Relaxed structures: P42/mnm MoO2(100) on Fm-3m LaS(100)

9 cells of MoO2(100) on 7 of LaS(100), with [013] along [01-3]; the film is strained by +3.0% and −2.2% in the plane and −0.8% along its normal. The learned potential PET-MAD placed the film on the substrate, for up to three pairs of terminations. DFT then relaxed up to 6 Å on each side of the interface, with the rest of the substrate held and the rest of the film rigid, and the same atoms of each slab alone.

The interface (28 La, 45 Mo, 90 O and 28 S atoms), relaxed in r2SCAN+rVV10:
191
Lattice="4.1477 8.2953 0 -12.443 4.1477 0 0 0 38.4" pbc="T T F"
S -0.001 0.006 7.421
S -8.297 4.153 7.421
S -4.149 4.153 7.421
S -0.001 4.153 7.421
S -8.297 8.301 7.421
S -4.149 8.301 7.421
S -0.001 8.301 7.421
La -6.224 2.08 7.668
La -2.076 2.08 7.668
La -10.371 6.227 7.668
La -6.224 6.227 7.668
La -2.076 6.227 7.668
La 2.072 6.227 7.668
La -6.224 10.375 7.668
La 0 0.004 10.466
S -6.223 2.078 10.474
S -2.076 2.078 10.474
La -8.295 4.152 10.466
La -4.148 4.152 10.466
La 0 4.152 10.466
S -10.371 6.226 10.474
S -6.223 6.226 10.474
S -2.076 6.226 10.474
S 2.072 6.226 10.474
La -8.295 8.3 10.466
La -4.148 8.3 10.466
La 0 8.3 10.466
S -6.223 10.374 10.474
La -6.199 6.248 13.326
La -2.111 6.195 13.341
La -6.203 10.397 13.346
La -2.105 2.077 13.386
La -10.353 6.211 13.361
La 2.065 6.23 13.359
S -4.148 8.307 13.427
La -2.09 10.356 13.352
S -0.015 0.017 13.516
S -4.181 4.138 13.54
S 0.003 4.126 13.505
S -8.267 4.16 13.531
S -8.286 8.319 13.49
S -0.028 8.278 13.513
S -2.064 5.995 16.136
S -10.217 6.152 16.224
S -6.177 6.381 16.153
S -2.091 10.315 16.217
S -6.229 10.522 16.179
S -2.23 2.146 16.282
S 2.035 6.231 16.25
La 0.057 4.039 16.565
La -0.226 8.172 16.64
La -8.159 8.4 16.573
La -0.092 0.095 16.739
La -8.155 4.118 16.683
La -4.283 4.297 16.844
La -4.299 8.442 17.578
O -6.393 4.344 18.515
O -4.13 6.036 18.532
O 0.78 3.268 18.603
O -1.992 7.794 18.58
O 0.747 8.39 18.64
O -8.991 8.488 18.628
O -4.33 10.964 18.566
O -0.54 0.683 18.78
O -6.153 8.732 18.809
Mo -2.225 0.958 20.011
Mo -5.194 5.134 20.009
Mo -2.807 6.513 19.996
Mo -10.291 7.872 20.032
Mo -5.707 10.492 19.991
Mo -0.138 2.282 20.089
Mo -7.393 3.587 20.069
Mo -0.602 7.849 20.053
Mo -7.796 9.152 20.086
O -9.195 3.932 20.824
O 0.463 3.947 21.034
O -6.947 5.266 20.962
O -4.513 6.677 21.041
O -9.638 9.463 20.971
O 0.084 9.476 20.963
O -7.382 10.796 21.004
O -1.804 2.549 21.056
O -9.446 6.662 21.138
O -2.262 8.028 21.11
O -6.582 2.405 21.233
O -4.356 3.933 21.201
O 0.236 6.668 21.235
O -11.709 5.224 21.315
O -2.051 5.276 21.321
O -7.038 7.95 21.343
O 2.555 8.058 21.258
O -4.837 9.437 21.261
Mo -4.809 2.369 22.403
Mo -2.731 3.708 22.433
Mo -9.929 5.125 22.39
Mo -0.338 5.123 22.421
Mo -7.851 6.405 22.423
Mo 2.008 6.476 22.436
Mo -5.29 7.89 22.449
Mo -8.281 11.963 22.442
Mo -3.206 9.186 22.46
O -6.036 6.287 23.433
O -1.403 9.074 23.449
O -6.46 11.81 23.416
O -3.2 2.096 23.521
O -0.946 3.526 23.486
O -8.287 4.816 23.489
O 1.389 4.891 23.481
O -3.661 7.616 23.546
O -8.755 10.367 23.502
O -5.748 3.501 23.73
O -10.811 6.255 23.73
O -1.149 6.27 23.749
O -8.555 7.632 23.739
O -0.705 0.719 23.753
O -3.482 4.884 23.762
O 1.152 7.641 23.753
O -6.199 9.023 23.755
O -3.933 10.408 23.758
Mo -2.407 0.935 24.838
Mo -0.103 2.317 24.838
Mo -7.476 3.7 24.838
Mo -5.172 5.082 24.838
Mo -2.868 6.465 24.838
Mo -10.241 7.848 24.838
Mo -0.564 7.848 24.838
Mo -7.937 9.23 24.838
Mo -5.633 10.613 24.838
O -1.83 2.53 25.937
O -9.204 3.913 25.937
O 0.474 3.913 25.937
O -6.9 5.296 25.937
O -4.595 6.678 25.937
O -2.291 8.061 25.937
O -9.665 9.443 25.937
O 0.013 9.443 25.937
O -7.36 10.826 25.937
O -6.658 2.545 26.224
O -4.354 3.927 26.224
O -11.728 5.31 26.224
O -2.05 5.31 26.224
O -9.423 6.692 26.224
O 0.255 6.692 26.224
O -7.119 8.075 26.224
O 2.559 8.075 26.224
O -4.815 9.458 26.224
Mo -4.927 2.308 27.233
Mo -2.623 3.691 27.233
Mo -9.997 5.074 27.233
Mo -0.319 5.074 27.233
Mo -7.692 6.456 27.233
Mo 1.986 6.456 27.233
Mo -5.388 7.839 27.233
Mo -3.084 9.221 27.233
Mo -8.153 11.986 27.233
O -3.217 2.111 28.416
O -0.913 3.494 28.416
O -8.287 4.876 28.416
O 1.391 4.876 28.416
O -5.982 6.259 28.416
O -3.678 7.641 28.416
O -1.374 9.024 28.416
O -8.747 10.406 28.416
O -6.443 11.789 28.416
O -0.651 0.655 28.757
O -5.721 3.42 28.757
O -3.417 4.803 28.757
O -10.79 6.185 28.757
O -1.112 6.185 28.757
O -8.486 7.568 28.757
O 1.192 7.568 28.757
O -6.182 8.95 28.757
O -3.877 10.333 28.757
Mo -2.42 0.952 29.628
Mo -0.116 2.334 29.628
Mo -7.489 3.717 29.628
Mo -5.185 5.099 29.628
Mo -2.881 6.482 29.628
Mo -10.254 7.865 29.628
Mo -0.576 7.865 29.628
Mo -7.95 9.247 29.628
Mo -5.646 10.63 29.628
O -1.346 1.775 30.977
O -8.719 3.157 30.977
O 0.959 3.157 30.977
O -6.415 4.54 30.977
O -4.111 5.922 30.977
O -1.806 7.305 30.977
O -9.18 8.687 30.977
O 0.498 8.687 30.977
O -6.876 10.07 30.977

The strained slab of P42/mnm MoO2(100) alone (45 Mo and 90 O atoms), relaxed in r2SCAN+rVV10:
135
Lattice="4.1477 8.2953 0 -12.443 4.1477 0 0 0 25.6" pbc="T T F"
O -1.222 1.423 6.729
O 1.121 2.821 6.731
O -6.32 4.243 6.679
O -3.904 5.548 6.738
O -1.704 6.97 6.724
O -9.046 8.306 6.739
O 0.668 8.35 6.717
O -6.75 9.766 6.69
O -4.375 11.022 6.775
Mo -0.219 2.402 8.046
Mo -5.277 5.15 8.016
Mo -0.666 7.928 8.031
Mo -8.047 9.325 8.043
Mo -2.473 0.945 8.098
Mo -7.539 3.771 8.076
Mo -2.926 6.487 8.113
Mo -10.305 7.852 8.102
Mo -5.731 10.628 8.063
O -2.046 2.723 8.804
O -9.38 4.089 8.808
O 0.323 4.15 8.782
O -7.067 5.547 8.789
O 2.571 5.483 8.808
O -4.758 6.876 8.812
O -2.475 8.273 8.807
O -0.14 9.662 8.793
O -7.531 11.081 8.774
O 0.551 1.304 9.294
O -6.784 2.627 9.296
O -4.53 4.043 9.28
O -2.144 5.325 9.337
O -9.511 6.712 9.346
O 0.08 6.824 9.296
O -7.272 8.219 9.291
O -4.937 9.524 9.302
O 2.467 8.09 9.35
Mo -4.986 2.403 10.421
Mo -2.867 3.702 10.423
Mo -10.23 5.083 10.423
Mo -0.327 5.196 10.422
Mo 1.741 6.466 10.424
Mo -7.695 6.589 10.422
Mo -5.58 7.869 10.424
Mo -3.192 9.293 10.431
Mo -8.156 12.117 10.42
O -3.289 2.085 11.45
O -1.026 3.535 11.368
O -8.387 4.924 11.369
O -6.042 6.237 11.447
O -3.765 7.655 11.407
O -1.459 9.032 11.41
O -8.856 10.457 11.364
O 1.332 4.844 11.454
O -6.501 11.757 11.452
O -0.735 0.75 11.761
O -5.823 3.505 11.764
O -3.539 4.886 11.76
O -10.917 6.265 11.77
O -1.201 6.276 11.76
O 1.066 7.649 11.772
O -8.568 7.663 11.758
O -6.299 9.034 11.771
O -3.975 10.42 11.751
Mo -2.489 0.978 12.827
Mo -0.184 2.361 12.827
Mo -7.558 3.744 12.827
Mo -5.254 5.126 12.827
Mo -2.949 6.509 12.827
Mo -10.323 7.891 12.827
Mo -0.645 7.891 12.827
Mo -8.019 9.274 12.827
Mo -5.715 10.656 12.827
O -1.912 2.574 13.926
O -9.286 3.957 13.926
O 0.392 3.957 13.926
O -6.981 5.339 13.926
O -4.677 6.722 13.926
O -2.373 8.104 13.926
O -9.746 9.487 13.926
O -0.069 9.487 13.926
O -7.442 10.87 13.926
O -6.74 2.588 14.213
O -4.436 3.971 14.213
O -11.809 5.354 14.213
O -2.131 5.354 14.213
O -9.505 6.736 14.213
O 0.173 6.736 14.213
O -7.201 8.119 14.213
O 2.477 8.119 14.213
O -4.896 9.501 14.213
Mo -5.009 2.352 15.223
Mo -2.705 3.735 15.223
Mo -10.078 5.117 15.223
Mo -0.4 5.117 15.223
Mo -7.774 6.5 15.223
Mo 1.904 6.5 15.223
Mo -5.47 7.882 15.223
Mo -3.165 9.265 15.223
Mo -8.235 12.03 15.223
O -3.299 2.155 16.406
O -0.995 3.537 16.406
O -8.368 4.92 16.406
O 1.31 4.92 16.406
O -6.064 6.302 16.406
O -3.76 7.685 16.406
O -1.455 9.068 16.406
O -8.829 10.45 16.406
O -6.525 11.833 16.406
O -0.733 0.699 16.747
O -5.803 3.464 16.747
O -3.498 4.846 16.747
O -10.872 6.229 16.747
O -1.194 6.229 16.747
O -8.568 7.612 16.747
O 1.11 7.612 16.747
O -6.263 8.994 16.747
O -3.959 10.377 16.747
Mo -2.502 0.996 17.618
Mo -0.197 2.378 17.618
Mo -7.571 3.761 17.618
Mo -5.267 5.143 17.618
Mo -2.962 6.526 17.618
Mo -10.336 7.908 17.618
Mo -0.658 7.908 17.618
Mo -8.032 9.291 17.618
Mo -5.728 10.674 17.618
O -1.427 1.818 18.966
O -8.801 3.201 18.966
O 0.877 3.201 18.966
O -6.497 4.583 18.966
O -4.192 5.966 18.966
O -1.888 7.349 18.966
O -9.262 8.731 18.966
O 0.416 8.731 18.966
O -6.958 10.114 18.966
